Relaxed structures from a DFT study of Mo on Ti's site in TiN (Fm-3m)

They can include metastable forms and reference structures, such as a clean host or a free molecule. Learned potentials proposed many of the starting structures, and made any amorphous part.

A periodic cell (MoN64Ti63), relaxed in PBEsol:
128
Lattice="0 8.4076 8.4076 8.4076 0 8.4076 8.4076 8.4076 0" pbc="T T T"
Mo 0.005 0.038 0.033
Ti 6.306 6.309 0.003
Ti 2.073 0.005 2.078
N 2.099 2.103 2.101
N 4.201 4.204 2.102
N 6.305 6.309 2.1
Ti 8.404 6.318 2.088
N 8.404 8.401 2.174
N 4.201 2.104 4.202
N 2.101 4.204 4.202
Ti 4.2 4.205 4.204
N 6.303 4.205 4.203
Ti 8.407 4.209 4.207
N 4.202 6.306 4.203
Ti 6.306 6.31 4.203
N 8.405 6.305 4.198
Ti 10.504 6.31 4.203
Ti 4.199 8.408 4.209
N 6.302 8.409 4.197
Ti 8.406 8.403 4.246
N 10.509 8.409 4.196
Ti 12.611 8.408 4.21
Ti 6.306 10.507 4.203
N 8.405 10.512 4.194
Ti 10.505 10.507 4.203
Ti 6.308 0.005 6.308
N 6.305 2.102 6.307
Ti 8.404 2.09 6.318
N 4.202 4.205 6.304
Ti 6.308 4.205 6.308
N 8.405 4.2 6.303
Ti 10.503 4.205 6.308
N 2.098 6.309 6.307
Ti 4.205 6.31 6.308
N 6.306 6.308 6.306
Ti 8.404 6.301 6.299
N 10.505 6.308 6.306
Ti 12.608 6.309 6.308
N 4.196 8.409 6.305
Ti 6.294 8.408 6.301
N 8.406 8.414 6.31
Ti 10.519 8.408 6.302
N 12.614 8.409 6.305
Ti 4.205 10.507 6.308
N 6.306 10.508 6.306
Ti 8.404 10.526 6.306
N 10.505 10.507 6.307
Ti 12.608 10.508 6.307
Ti 6.306 12.609 6.306
N 8.405 12.617 6.306
Ti 10.505 12.609 6.306
Ti 10.481 2.079 8.411
N 8.404 2.178 8.4
Ti 4.199 4.211 8.406
N 6.302 4.199 8.407
Ti 8.406 4.247 8.401
N 10.509 4.198 8.407
Ti 12.611 4.212 8.406
N 4.196 6.307 8.407
Ti 6.292 6.304 8.407
N 8.406 6.312 8.412
Ti 10.52 6.305 8.407
N 12.614 6.307 8.407
N 2.154 8.402 8.4
Ti 4.24 8.403 8.4
N 6.31 8.414 8.412
Ti 8.405 8.401 8.4
N 10.5 8.414 8.412
Ti 12.571 8.402 8.4
N 14.664 8.402 8.401
N 4.192 10.511 8.407
Ti 6.3 10.524 8.407
N 8.406 10.501 8.412
Ti 10.513 10.523 8.407
N 12.619 10.51 8.407
Ti 14.733 10.49 8.411
N 6.305 12.618 8.407
Ti 8.406 12.58 8.401
N 10.506 12.619 8.407
N 8.404 14.686 8.402
Ti 10.502 14.719 8.411
Ti 8.404 2.073 10.478
Ti 6.307 4.206 10.505
N 8.405 4.197 10.51
Ti 10.503 4.206 10.505
Ti 4.205 6.31 10.505
N 6.306 6.308 10.506
Ti 8.404 6.308 10.524
N 10.505 6.309 10.506
Ti 12.609 6.309 10.506
N 4.192 8.409 10.509
Ti 6.301 8.408 10.522
N 8.406 8.414 10.499
Ti 10.512 8.408 10.522
N 12.618 8.409 10.508
Ti 14.734 8.413 10.489
Ti 4.206 10.508 10.505
N 6.306 10.507 10.505
Ti 8.404 10.52 10.518
N 10.504 10.507 10.505
Ti 12.607 10.509 10.506
N 14.712 10.51 10.508
Ti 6.305 12.609 10.508
N 8.405 12.621 10.507
Ti 10.506 12.609 10.508
N 12.61 12.613 10.51
N 10.506 14.717 10.508
Ti 8.407 4.213 12.619
Ti 6.305 6.309 12.607
N 8.405 6.308 12.615
Ti 10.506 6.308 12.607
N 6.305 8.409 12.617
Ti 8.406 8.403 12.578
N 10.506 8.409 12.618
Ti 6.304 10.509 12.607
N 8.405 10.509 12.62
Ti 10.507 10.51 12.606
N 12.61 10.512 12.611
N 10.508 12.613 12.611
Ti 12.607 12.613 12.611
N 14.71 12.612 12.61
N 12.609 14.714 12.61
N 8.404 8.403 14.682
Ti 10.5 8.412 14.718
N 10.506 10.51 14.715
N 12.609 12.612 14.712
N 14.713 14.717 14.715
Ti 16.812 14.711 14.71
